Relaxed surfaces of TaGe2 (Fddd)

Miller indices refer to the conventional cell with roughly a = 8.6 Å, b = 5.0 Å, c = 9.0 Å. A slab's termination, or an adsorbate's site, needn't be the most stable one. Unless it was free, the lattice is the bulk crystal's, which may come from another functional.

A (311) slab (12 Ge and 6 Ta atoms), relaxed in r2SCAN:
18
Lattice="5.0577 0 0 1.3985 7.8634 0 0 0 20.5658" pbc="T T F"
Ge 0.194 0.436 7.447
Ge 3.902 3.085 7.518
Ge 5.348 5.241 7.745
Ta 2.824 5.796 7.874
Ge 2.695 0.24 8.021
Ta 1.406 2.73 8.315
Ge 1.438 6.92 9.884
Ta 3.981 1.598 10.063
Ge 2.724 4.14 10.07
Ge 5.22 3.885 10.495
Ta 3.963 6.427 10.503
Ge 1.448 1.105 10.682
Ta 1.48 5.295 12.251
Ge 5.249 7.786 12.544
Ta 5.12 2.229 12.692
Ge 2.596 2.784 12.821
Ge 4.042 4.94 13.048
Ge 2.692 7.589 13.119

A (311) slab with H added as an adsorbate (12 Ge, 1 H and 6 Ta atoms), relaxed in r2SCAN with the first 9 atoms held:
19
Lattice="5.0577 0 0 1.3985 7.8634 0 0 0 20.5658" pbc="T T F"
Ge 0.194 0.436 6.197
Ge 3.902 3.085 6.268
Ge 5.348 5.241 6.495
Ta 2.824 5.796 6.624
Ge 2.695 0.24 6.771
Ta 1.406 2.73 7.065
Ge 1.438 6.92 8.634
Ta 3.981 1.598 8.813
Ge 2.724 4.14 8.82
Ta 3.969 6.433 9.243
Ge 5.209 3.894 9.259
Ge 1.451 1.1 9.438
Ta 1.525 5.311 10.976
Ge 5.318 7.77 11.252
Ge 2.698 2.829 11.523
Ta 5.215 2.236 11.582
Ge 4.098 4.981 11.799
Ge 2.771 7.584 11.868
H 4.587 1.808 13.195

A (311) slab with H added as an adsorbate (12 Ge, 1 H and 6 Ta atoms), relaxed in r2SCAN with the first 9 atoms held:
19
Lattice="5.0577 0 0 1.3985 7.8634 0 0 0 20.5658" pbc="T T F"
Ge 0.194 0.436 6.197
Ge 3.902 3.085 6.268
Ge 5.348 5.241 6.495
Ta 2.824 5.796 6.624
Ge 2.695 0.24 6.771
Ta 1.406 2.73 7.065
Ge 1.438 6.92 8.634
Ta 3.981 1.598 8.813
Ge 2.724 4.14 8.82
Ta 3.979 6.426 9.179
Ge 5.233 3.869 9.259
Ge 1.458 1.077 9.417
Ta 1.385 5.19 11.119
Ge 5.272 7.737 11.272
Ge 2.771 2.707 11.398
Ta 5.272 2.206 11.479
Ge 3.921 5.111 11.81
Ge 2.704 7.572 11.899
H 0.893 3.83 12.418

A (311) slab with Cl added as an adsorbate (1 Cl, 12 Ge and 6 Ta atoms), relaxed in r2SCAN with the first 9 atoms held:
19
Lattice="5.0577 0 0 1.3985 7.8634 0 0 0 20.5658" pbc="T T F"
Ge 0.194 0.436 6.197
Ge 3.902 3.085 6.268
Ge 5.348 5.241 6.495
Ta 2.824 5.796 6.624
Ge 2.695 0.24 6.771
Ta 1.406 2.73 7.065
Ge 1.438 6.92 8.634
Ta 3.981 1.598 8.813
Ge 2.724 4.14 8.82
Ge 5.216 3.877 9.286
Ta 3.972 6.44 9.273
Ge 1.447 1.116 9.446
Ta 1.535 5.311 10.983
Ge 2.698 2.801 11.316
Ge 5.326 7.767 11.26
Ta 5.204 2.208 11.755
Ge 4.103 5.02 11.83
Ge 2.804 7.533 11.833
Cl 5.107 2.217 14.052
